Relaxed structures from a DFT study of Mo((CH3)3CN)2(NH) adsorbed on Mo/N-terminated β-Mo2N(001)

They can include metastable forms and reference structures, such as a clean host or a free molecule. Learned potentials proposed many of the starting structures, and made any amorphous part.

A slab (C8H19Mo109N57), relaxed in rev-vdW-DF2 with the first 108 atoms held:
193
Lattice="12.7318 0 0 0 12.7318 0 0 0 30" pbc="T T F"
Mo 2.132 0 6
Mo 6.376 0 6
Mo 10.62 0 6
Mo 2.132 4.244 6
Mo 6.376 4.244 6
Mo 10.62 4.244 6
Mo 2.132 8.488 6
Mo 6.376 8.488 6
Mo 10.62 8.488 6
N 0.01 0 6.094
N 4.254 0 6.094
N 8.498 0 6.094
N 0.01 4.244 6.094
N 4.254 4.244 6.094
N 8.498 4.244 6.094
N 0.01 8.488 6.094
N 4.254 8.488 6.094
N 8.498 8.488 6.094
Mo 0.01 2.122 6.189
Mo 4.254 2.122 6.189
Mo 8.498 2.122 6.189
Mo 0.01 6.366 6.189
Mo 4.254 6.366 6.189
Mo 8.498 6.366 6.189
Mo 0.01 10.61 6.189
Mo 4.254 10.61 6.189
Mo 8.498 10.61 6.189
Mo 2.132 2.122 7.997
Mo 6.376 2.122 7.997
Mo 10.62 2.122 7.997
Mo 2.132 6.366 7.997
Mo 6.376 6.366 7.997
Mo 10.62 6.366 7.997
Mo 2.132 10.61 7.997
Mo 6.376 10.61 7.997
Mo 10.62 10.61 7.997
N 2.132 0 8.091
N 6.376 0 8.091
N 10.62 0 8.091
N 2.132 4.244 8.091
N 6.376 4.244 8.091
N 10.62 4.244 8.091
N 2.132 8.488 8.091
N 6.376 8.488 8.091
N 10.62 8.488 8.091
Mo 0.01 0 8.185
Mo 4.254 0 8.185
Mo 8.498 0 8.185
Mo 0.01 4.244 8.185
Mo 4.254 4.244 8.185
Mo 8.498 4.244 8.185
Mo 0.01 8.488 8.185
Mo 4.254 8.488 8.185
Mo 8.498 8.488 8.185
Mo 0.01 2.122 9.993
Mo 4.254 2.122 9.993
Mo 8.498 2.122 9.993
Mo 0.01 6.366 9.993
Mo 4.254 6.366 9.993
Mo 8.498 6.366 9.993
Mo 0.01 10.61 9.993
Mo 4.254 10.61 9.993
Mo 8.498 10.61 9.993
N 2.132 2.122 10.088
N 6.376 2.122 10.088
N 10.62 2.122 10.088
N 2.132 6.366 10.088
N 6.376 6.366 10.088
N 10.62 6.366 10.088
N 2.132 10.61 10.088
N 6.376 10.61 10.088
N 10.62 10.61 10.088
Mo 2.132 0 10.182
Mo 6.376 0 10.182
Mo 10.62 0 10.182
Mo 2.132 4.244 10.182
Mo 6.376 4.244 10.182
Mo 10.62 4.244 10.182
Mo 2.132 8.488 10.182
Mo 6.376 8.488 10.182
Mo 10.62 8.488 10.182
Mo 0.01 0 11.99
Mo 4.254 0 11.99
Mo 8.498 0 11.99
Mo 0.01 4.244 11.99
Mo 4.254 4.244 11.99
Mo 8.498 4.244 11.99
Mo 0.01 8.488 11.99
Mo 4.254 8.488 11.99
Mo 8.498 8.488 11.99
N 0.01 2.122 12.084
N 4.254 2.122 12.084
N 8.498 2.122 12.084
N 0.01 6.366 12.084
N 4.254 6.366 12.084
N 8.498 6.366 12.084
N 0.01 10.61 12.084
N 4.254 10.61 12.084
N 8.498 10.61 12.084
Mo 2.132 2.122 12.178
Mo 6.376 2.122 12.178
Mo 10.62 2.122 12.178
Mo 2.132 6.366 12.178
Mo 6.376 6.366 12.178
Mo 10.62 6.366 12.178
Mo 2.132 10.61 12.178
Mo 6.376 10.61 12.178
Mo 10.62 10.61 12.178
N 0.02 0.001 14.049
N 4.256 0.006 14.037
N 0.018 4.244 14.046
N 4.251 4.237 14.043
N 8.496 8.489 14.05
N 8.496 0.001 14.053
Mo 10.605 0.01 14.106
N 8.497 4.245 14.056
Mo 10.613 4.24 14.088
Mo 6.388 4.261 14.066
N 0.004 8.487 14.057
Mo 2.132 8.485 14.142
N 4.252 8.489 14.058
Mo 6.371 8.487 14.15
Mo 6.389 12.725 14.062
Mo 2.143 0.003 14.162
Mo 4.192 2.122 14.234
Mo 8.552 2.122 14.243
Mo 2.134 4.24 14.16
Mo 10.62 8.481 14.162
Mo 0.023 2.121 14.255
Mo 0.003 6.37 14.256
Mo 4.272 6.365 14.26
Mo 8.482 6.364 14.264
Mo 4.269 10.617 14.261
Mo 8.488 10.621 14.264
Mo 12.726 10.607 14.256
Mo 2.095 2.124 15.949
Mo 10.597 2.124 15.977
Mo 4.209 4.248 16.045
Mo 0.055 4.257 16.042
Mo 2.125 6.38 15.963
Mo 6.368 6.371 15.961
Mo 10.596 6.356 15.967
Mo 8.486 8.503 16.033
Mo 2.119 10.591 15.965
Mo 6.371 10.614 15.956
Mo 10.62 10.606 15.954
Mo 0.027 12.711 16.046
Mo 4.199 0.001 16.057
Mo 6.346 2.117 16.106
Mo 0.013 8.497 16.055
Mo 4.277 8.497 16.052
Mo 8.55 0.116 16.22
Mo 8.516 4.132 16.216
N 10.667 4.242 16.181
N 6.331 4.321 16.177
N 6.337 12.665 16.165
N 10.665 12.718 16.223
N 2.127 4.247 16.344
N 2.141 8.485 16.299
N 6.382 8.495 16.328
N 10.617 8.494 16.314
N 2.106 12.724 16.329
H 3.752 0.786 18.06
N 6.2 2.122 18.108
Mo 8.11 2.151 18.077
H 9.857 6.514 18.082
N 8.693 0.318 18.239
N 8.683 4.011 18.226
H 3.705 3.181 18.273
H 11.074 5.256 18.62
H 7.487 6.365 18.732
H 5.144 12.513 18.724
C 4.451 0.614 18.917
C 10.193 5.844 18.915
H 9.084 12.416 18.943
C 5.224 1.917 19.178
C 4.269 3.117 19.228
C 9.018 4.931 19.31
H 4.829 4.052 19.376
C 7.787 5.795 19.63
H 10.481 6.517 19.738
H 3.797 0.335 19.757
H 6.94 5.163 19.932
H 3.523 3.016 20.032
H 10.322 3.508 20.32
H 8.002 6.513 20.438
H 6.667 0.946 20.495
C 5.963 1.792 20.521
C 9.434 4.117 20.548
H 6.521 2.717 20.734
H 8.619 3.444 20.858
H 5.254 1.628 21.347
H 9.669 4.774 21.399

A slab (C8H19Mo109N57), relaxed in rev-vdW-DF2 with the first 108 atoms held:
193
Lattice="12.7318 0 0 0 12.7318 0 0 0 30" pbc="T T F"
Mo 2.132 0 6
Mo 6.376 0 6
Mo 10.62 0 6
Mo 2.132 4.244 6
Mo 6.376 4.244 6
Mo 10.62 4.244 6
Mo 2.132 8.488 6
Mo 6.376 8.488 6
Mo 10.62 8.488 6
N 0.01 0 6.094
N 4.254 0 6.094
N 8.498 0 6.094
N 0.01 4.244 6.094
N 4.254 4.244 6.094
N 8.498 4.244 6.094
N 0.01 8.488 6.094
N 4.254 8.488 6.094
N 8.498 8.488 6.094
Mo 0.01 2.122 6.189
Mo 4.254 2.122 6.189
Mo 8.498 2.122 6.189
Mo 0.01 6.366 6.189
Mo 4.254 6.366 6.189
Mo 8.498 6.366 6.189
Mo 0.01 10.61 6.189
Mo 4.254 10.61 6.189
Mo 8.498 10.61 6.189
Mo 2.132 2.122 7.997
Mo 6.376 2.122 7.997
Mo 10.62 2.122 7.997
Mo 2.132 6.366 7.997
Mo 6.376 6.366 7.997
Mo 10.62 6.366 7.997
Mo 2.132 10.61 7.997
Mo 6.376 10.61 7.997
Mo 10.62 10.61 7.997
N 2.132 0 8.091
N 6.376 0 8.091
N 10.62 0 8.091
N 2.132 4.244 8.091
N 6.376 4.244 8.091
N 10.62 4.244 8.091
N 2.132 8.488 8.091
N 6.376 8.488 8.091
N 10.62 8.488 8.091
Mo 0.01 0 8.185
Mo 4.254 0 8.185
Mo 8.498 0 8.185
Mo 0.01 4.244 8.185
Mo 4.254 4.244 8.185
Mo 8.498 4.244 8.185
Mo 0.01 8.488 8.185
Mo 4.254 8.488 8.185
Mo 8.498 8.488 8.185
Mo 0.01 2.122 9.993
Mo 4.254 2.122 9.993
Mo 8.498 2.122 9.993
Mo 0.01 6.366 9.993
Mo 4.254 6.366 9.993
Mo 8.498 6.366 9.993
Mo 0.01 10.61 9.993
Mo 4.254 10.61 9.993
Mo 8.498 10.61 9.993
N 2.132 2.122 10.088
N 6.376 2.122 10.088
N 10.62 2.122 10.088
N 2.132 6.366 10.088
N 6.376 6.366 10.088
N 10.62 6.366 10.088
N 2.132 10.61 10.088
N 6.376 10.61 10.088
N 10.62 10.61 10.088
Mo 2.132 0 10.182
Mo 6.376 0 10.182
Mo 10.62 0 10.182
Mo 2.132 4.244 10.182
Mo 6.376 4.244 10.182
Mo 10.62 4.244 10.182
Mo 2.132 8.488 10.182
Mo 6.376 8.488 10.182
Mo 10.62 8.488 10.182
Mo 0.01 0 11.99
Mo 4.254 0 11.99
Mo 8.498 0 11.99
Mo 0.01 4.244 11.99
Mo 4.254 4.244 11.99
Mo 8.498 4.244 11.99
Mo 0.01 8.488 11.99
Mo 4.254 8.488 11.99
Mo 8.498 8.488 11.99
N 0.01 2.122 12.084
N 4.254 2.122 12.084
N 8.498 2.122 12.084
N 0.01 6.366 12.084
N 4.254 6.366 12.084
N 8.498 6.366 12.084
N 0.01 10.61 12.084
N 4.254 10.61 12.084
N 8.498 10.61 12.084
Mo 2.132 2.122 12.178
Mo 6.376 2.122 12.178
Mo 10.62 2.122 12.178
Mo 2.132 6.366 12.178
Mo 6.376 6.366 12.178
Mo 10.62 6.366 12.178
Mo 2.132 10.61 12.178
Mo 6.376 10.61 12.178
Mo 10.62 10.61 12.178
Mo 2.162 4.237 13.898
N 0.01 0.012 14.036
N 4.253 0.003 14.048
N 8.5 0.007 14.066
N 0.026 4.233 14.072
N 4.246 4.242 14.062
Mo 6.384 4.249 14.088
N 8.517 4.249 14.055
N 0.008 8.498 14.056
Mo 2.132 8.504 14.147
N 4.248 8.483 14.057
N 8.491 8.493 14.062
Mo 10.615 8.491 14.149
Mo 2.131 12.693 14.086
Mo 6.37 0.009 14.156
Mo 10.635 0.005 14.158
Mo 10.652 4.234 14.176
Mo 0 6.376 14.243
Mo 6.368 8.463 14.166
Mo 4.307 2.144 14.254
Mo 8.515 2.127 14.263
Mo 12.681 2.133 14.273
Mo 4.274 6.34 14.265
Mo 8.488 6.382 14.254
Mo 0.011 10.617 14.259
Mo 4.224 10.607 14.263
Mo 8.494 10.619 14.254
N 2.08 4.206 15.935
Mo 4.286 0.017 16.039
Mo 6.382 2.119 15.956
Mo 10.602 2.13 15.985
Mo 8.547 4.273 16.046
Mo 1.982 6.352 15.964
Mo 6.374 6.378 15.979
Mo 10.578 6.4 15.971
Mo 0.008 8.534 16.046
Mo 4.223 8.502 16.046
Mo 2.125 10.58 15.982
Mo 6.371 10.603 15.963
Mo 10.588 10.607 15.973
Mo 12.718 0.001 16.058
Mo 12.639 4.372 16.116
Mo 8.5 8.536 16.059
Mo 8.482 12.714 16.063
Mo 2.096 2.027 16.162
N 6.453 4.239 16.219
Mo 4.358 4.27 16.235
N 2.138 12.631 16.211
N 10.603 0.003 16.314
N 2.117 8.481 16.332
N 6.363 8.496 16.319
N 10.62 8.492 16.323
N 6.378 12.73 16.337
N 10.572 4.258 16.395
N 1.002 5.464 17.705
Mo 2.404 3.987 17.923
N 1.925 2.113 18.139
N 4.265 4.471 18.216
H 6.66 5.889 18.213
H 0.544 12.364 18.195
H 12.189 1.106 18.43
H 0.541 6.005 18.446
H 5.233 6.929 18.667
H 6.697 3.47 18.828
C 0.239 0.467 18.876
H 2.917 12.463 18.914
C 5.902 6.119 19
C 1.459 1.312 19.273
C 5.098 4.858 19.353
C 2.609 0.401 19.732
C 6.048 3.697 19.689
H 12.53 12.684 19.744
H 5.473 2.791 19.933
H 6.488 6.481 19.859
H 3.48 1.006 20.028
H 0.217 2.913 20.082
H 3.493 5.98 20.316
C 1.05 2.268 20.405
H 6.689 3.952 20.549
C 4.194 5.165 20.558
H 2.301 12.513 20.589
H 1.903 2.904 20.696
H 3.617 4.269 20.839
H 0.733 1.715 21.303
H 4.785 5.466 21.436

A slab (C8H19Mo109N57), relaxed in rev-vdW-DF2 with the first 108 atoms held:
193
Lattice="12.7318 0 0 0 12.7318 0 0 0 30" pbc="T T F"
Mo 2.132 0 6
Mo 6.376 0 6
Mo 10.62 0 6
Mo 2.132 4.244 6
Mo 6.376 4.244 6
Mo 10.62 4.244 6
Mo 2.132 8.488 6
Mo 6.376 8.488 6
Mo 10.62 8.488 6
N 0.01 0 6.094
N 4.254 0 6.094
N 8.498 0 6.094
N 0.01 4.244 6.094
N 4.254 4.244 6.094
N 8.498 4.244 6.094
N 0.01 8.488 6.094
N 4.254 8.488 6.094
N 8.498 8.488 6.094
Mo 0.01 2.122 6.189
Mo 4.254 2.122 6.189
Mo 8.498 2.122 6.189
Mo 0.01 6.366 6.189
Mo 4.254 6.366 6.189
Mo 8.498 6.366 6.189
Mo 0.01 10.61 6.189
Mo 4.254 10.61 6.189
Mo 8.498 10.61 6.189
Mo 2.132 2.122 7.997
Mo 6.376 2.122 7.997
Mo 10.62 2.122 7.997
Mo 2.132 6.366 7.997
Mo 6.376 6.366 7.997
Mo 10.62 6.366 7.997
Mo 2.132 10.61 7.997
Mo 6.376 10.61 7.997
Mo 10.62 10.61 7.997
N 2.132 0 8.091
N 6.376 0 8.091
N 10.62 0 8.091
N 2.132 4.244 8.091
N 6.376 4.244 8.091
N 10.62 4.244 8.091
N 2.132 8.488 8.091
N 6.376 8.488 8.091
N 10.62 8.488 8.091
Mo 0.01 0 8.185
Mo 4.254 0 8.185
Mo 8.498 0 8.185
Mo 0.01 4.244 8.185
Mo 4.254 4.244 8.185
Mo 8.498 4.244 8.185
Mo 0.01 8.488 8.185
Mo 4.254 8.488 8.185
Mo 8.498 8.488 8.185
Mo 0.01 2.122 9.993
Mo 4.254 2.122 9.993
Mo 8.498 2.122 9.993
Mo 0.01 6.366 9.993
Mo 4.254 6.366 9.993
Mo 8.498 6.366 9.993
Mo 0.01 10.61 9.993
Mo 4.254 10.61 9.993
Mo 8.498 10.61 9.993
N 2.132 2.122 10.088
N 6.376 2.122 10.088
N 10.62 2.122 10.088
N 2.132 6.366 10.088
N 6.376 6.366 10.088
N 10.62 6.366 10.088
N 2.132 10.61 10.088
N 6.376 10.61 10.088
N 10.62 10.61 10.088
Mo 2.132 0 10.182
Mo 6.376 0 10.182
Mo 10.62 0 10.182
Mo 2.132 4.244 10.182
Mo 6.376 4.244 10.182
Mo 10.62 4.244 10.182
Mo 2.132 8.488 10.182
Mo 6.376 8.488 10.182
Mo 10.62 8.488 10.182
Mo 0.01 0 11.99
Mo 4.254 0 11.99
Mo 8.498 0 11.99
Mo 0.01 4.244 11.99
Mo 4.254 4.244 11.99
Mo 8.498 4.244 11.99
Mo 0.01 8.488 11.99
Mo 4.254 8.488 11.99
Mo 8.498 8.488 11.99
N 0.01 2.122 12.084
N 4.254 2.122 12.084
N 8.498 2.122 12.084
N 0.01 6.366 12.084
N 4.254 6.366 12.084
N 8.498 6.366 12.084
N 0.01 10.61 12.084
N 4.254 10.61 12.084
N 8.498 10.61 12.084
Mo 2.132 2.122 12.178
Mo 6.376 2.122 12.178
Mo 10.62 2.122 12.178
Mo 2.132 6.366 12.178
Mo 6.376 6.366 12.178
Mo 10.62 6.366 12.178
Mo 2.132 10.61 12.178
Mo 6.376 10.61 12.178
Mo 10.62 10.61 12.178
N 0.018 0 14.046
N 8.496 4.245 14.05
N 0.02 8.489 14.049
N 4.256 8.494 14.037
N 4.251 12.725 14.043
Mo 6.388 0.017 14.066
N 8.497 0.001 14.056
N 0.004 4.243 14.057
Mo 2.132 4.241 14.142
N 4.252 4.245 14.058
Mo 6.371 4.243 14.15
Mo 6.389 8.481 14.062
N 8.496 8.489 14.053
Mo 10.605 8.498 14.106
Mo 10.613 12.728 14.088
Mo 10.62 4.236 14.162
Mo 2.143 8.491 14.162
Mo 4.192 10.609 14.234
Mo 8.552 10.61 14.243
Mo 2.134 12.727 14.16
Mo 0.003 2.126 14.256
Mo 4.272 2.121 14.26
Mo 8.482 2.12 14.264
Mo 4.269 6.373 14.261
Mo 8.488 6.377 14.264
Mo 12.726 6.364 14.256
Mo 0.023 10.609 14.255
Mo 2.095 10.611 15.95
Mo 0.055 0.013 16.042
Mo 4.209 0.004 16.045
Mo 2.125 2.136 15.963
Mo 6.367 2.127 15.962
Mo 10.596 2.112 15.967
Mo 8.486 4.259 16.033
Mo 2.119 6.347 15.965
Mo 6.371 6.37 15.956
Mo 10.62 6.362 15.954
Mo 0.027 8.467 16.046
Mo 10.597 10.612 15.977
Mo 0.013 4.253 16.055
Mo 4.277 4.253 16.052
Mo 4.199 8.488 16.057
Mo 6.346 10.605 16.106
N 6.331 0.077 16.177
N 6.337 8.421 16.165
N 10.665 8.475 16.223
Mo 8.55 8.604 16.22
Mo 8.516 12.62 16.216
N 10.666 12.73 16.182
N 2.126 0.003 16.344
N 2.141 4.241 16.299
N 6.382 4.251 16.328
N 10.617 4.251 16.314
N 2.106 8.48 16.329
H 9.855 2.271 18.081
H 3.753 9.27 18.061
N 6.2 10.61 18.109
Mo 8.109 10.639 18.077
N 8.692 8.806 18.239
N 8.682 12.5 18.226
H 3.703 11.666 18.274
H 11.073 1.013 18.62
H 7.485 2.122 18.73
H 5.146 8.267 18.724
C 10.192 1.601 18.914
H 9.082 8.172 18.943
C 4.453 9.099 18.917
C 5.224 10.403 19.178
C 4.268 11.602 19.228
C 9.017 0.689 19.309
H 4.827 12.538 19.376
C 7.785 1.553 19.629
H 10.479 2.275 19.737
H 3.799 8.82 19.758
H 6.938 0.921 19.931
H 3.522 11.501 20.032
H 10.32 11.998 20.321
H 8 2.271 20.436
H 6.668 9.434 20.495
C 5.963 10.28 20.521
C 9.432 12.608 20.548
H 6.521 11.205 20.734
H 8.617 11.935 20.859
H 5.255 10.115 21.347
H 9.667 0.533 21.399

A slab (C8H19Mo109N57), relaxed in rev-vdW-DF2 with the first 108 atoms held:
193
Lattice="12.7318 0 0 0 12.7318 0 0 0 30" pbc="T T F"
Mo 2.132 0 6
Mo 6.376 0 6
Mo 10.62 0 6
Mo 2.132 4.244 6
Mo 6.376 4.244 6
Mo 10.62 4.244 6
Mo 2.132 8.488 6
Mo 6.376 8.488 6
Mo 10.62 8.488 6
N 0.01 0 6.094
N 4.254 0 6.094
N 8.498 0 6.094
N 0.01 4.244 6.094
N 4.254 4.244 6.094
N 8.498 4.244 6.094
N 0.01 8.488 6.094
N 4.254 8.488 6.094
N 8.498 8.488 6.094
Mo 0.01 2.122 6.189
Mo 4.254 2.122 6.189
Mo 8.498 2.122 6.189
Mo 0.01 6.366 6.189
Mo 4.254 6.366 6.189
Mo 8.498 6.366 6.189
Mo 0.01 10.61 6.189
Mo 4.254 10.61 6.189
Mo 8.498 10.61 6.189
Mo 2.132 2.122 7.997
Mo 6.376 2.122 7.997
Mo 10.62 2.122 7.997
Mo 2.132 6.366 7.997
Mo 6.376 6.366 7.997
Mo 10.62 6.366 7.997
Mo 2.132 10.61 7.997
Mo 6.376 10.61 7.997
Mo 10.62 10.61 7.997
N 2.132 0 8.091
N 6.376 0 8.091
N 10.62 0 8.091
N 2.132 4.244 8.091
N 6.376 4.244 8.091
N 10.62 4.244 8.091
N 2.132 8.488 8.091
N 6.376 8.488 8.091
N 10.62 8.488 8.091
Mo 0.01 0 8.185
Mo 4.254 0 8.185
Mo 8.498 0 8.185
Mo 0.01 4.244 8.185
Mo 4.254 4.244 8.185
Mo 8.498 4.244 8.185
Mo 0.01 8.488 8.185
Mo 4.254 8.488 8.185
Mo 8.498 8.488 8.185
Mo 0.01 2.122 9.993
Mo 4.254 2.122 9.993
Mo 8.498 2.122 9.993
Mo 0.01 6.366 9.993
Mo 4.254 6.366 9.993
Mo 8.498 6.366 9.993
Mo 0.01 10.61 9.993
Mo 4.254 10.61 9.993
Mo 8.498 10.61 9.993
N 2.132 2.122 10.088
N 6.376 2.122 10.088
N 10.62 2.122 10.088
N 2.132 6.366 10.088
N 6.376 6.366 10.088
N 10.62 6.366 10.088
N 2.132 10.61 10.088
N 6.376 10.61 10.088
N 10.62 10.61 10.088
Mo 2.132 0 10.182
Mo 6.376 0 10.182
Mo 10.62 0 10.182
Mo 2.132 4.244 10.182
Mo 6.376 4.244 10.182
Mo 10.62 4.244 10.182
Mo 2.132 8.488 10.182
Mo 6.376 8.488 10.182
Mo 10.62 8.488 10.182
Mo 0.01 0 11.99
Mo 4.254 0 11.99
Mo 8.498 0 11.99
Mo 0.01 4.244 11.99
Mo 4.254 4.244 11.99
Mo 8.498 4.244 11.99
Mo 0.01 8.488 11.99
Mo 4.254 8.488 11.99
Mo 8.498 8.488 11.99
N 0.01 2.122 12.084
N 4.254 2.122 12.084
N 8.498 2.122 12.084
N 0.01 6.366 12.084
N 4.254 6.366 12.084
N 8.498 6.366 12.084
N 0.01 10.61 12.084
N 4.254 10.61 12.084
N 8.498 10.61 12.084
Mo 2.132 2.122 12.178
Mo 6.376 2.122 12.178
Mo 10.62 2.122 12.178
Mo 2.132 6.366 12.178
Mo 6.376 6.366 12.178
Mo 10.62 6.366 12.178
Mo 2.132 10.61 12.178
Mo 6.376 10.61 12.178
Mo 10.62 10.61 12.178
Mo 2.103 8.481 13.916
N 4.255 4.241 14.05
N 0.009 8.494 14.038
N 4.254 0.007 14.059
N 8.503 0.001 14.062
N 0.012 4.234 14.053
Mo 2.131 4.169 14.102
N 8.499 4.25 14.061
N 4.24 8.489 14.071
N 8.495 8.493 14.07
N 0.014 12.725 14.06
Mo 2.131 0.028 14.157
Mo 6.381 0.002 14.151
Mo 6.374 4.25 14.152
Mo 10.625 4.244 14.15
Mo 6.344 8.471 14.179
Mo 10.648 8.491 14.171
Mo 10.625 12.704 14.166
Mo 0.042 2.12 14.272
Mo 4.24 2.127 14.262
Mo 8.508 2.128 14.254
Mo 4.271 6.388 14.257
Mo 8.485 6.37 14.261
Mo 12.724 6.384 14.25
Mo 4.246 10.623 14.257
Mo 8.507 10.618 14.264
Mo 12.717 10.595 14.277
N 2.09 8.496 15.931
Mo 2.15 2.128 16.01
Mo 6.395 2.126 15.969
Mo 10.625 2.121 15.967
Mo 0.015 4.274 16.045
Mo 4.238 4.272 16.044
Mo 10.6 6.344 15.97
Mo 2.162 6.367 15.967
Mo 6.385 6.358 15.983
Mo 2.301 10.586 16.001
Mo 6.411 10.636 15.963
Mo 10.622 10.62 16.003
Mo 0.038 0.032 16.052
Mo 4.255 0.042 16.052
Mo 8.489 0.052 16.059
Mo 8.491 4.224 16.059
Mo 8.438 8.492 16.057
Mo 4.331 8.565 16.119
Mo 12.601 8.477 16.187
N 2.145 0.013 16.335
N 6.373 0.005 16.325
N 10.628 0.009 16.318
N 2.128 4.231 16.294
N 6.363 4.245 16.316
N 10.62 4.238 16.319
N 10.5 8.464 16.311
N 6.392 8.49 16.389
N 3.339 9.609 17.726
Mo 2.054 8.055 18.066
N 0.175 8.714 18.131
H 10.401 9.999 18.177
H 3.845 10.126 18.452
H 11.81 11.136 18.475
H 3.974 4.894 18.674
H 10.561 7.616 18.914
C 11.197 10.319 18.891
H 1.573 4.513 19.314
C 12.091 9.128 19.284
N 2.494 7.021 19.412
H 4.993 6.043 19.576
C 4.191 5.297 19.68
C 11.229 7.936 19.73
H 10.65 10.714 19.761
H 11.874 7.088 20.003
H 0.895 10.428 20.126
H 4.543 4.472 20.318
C 1.791 4.892 20.325
C 2.92 5.937 20.263
C 0.262 9.585 20.443
H 10.61 8.204 20.601
H 0.874 5.341 20.733
H 0.916 8.764 20.766
H 2.084 4.046 20.965
H 12.383 9.91 21.3
H 3.999 7.266 21.612
C 3.209 6.502 21.664
H 2.305 6.965 22.084
H 3.539 5.7 22.341
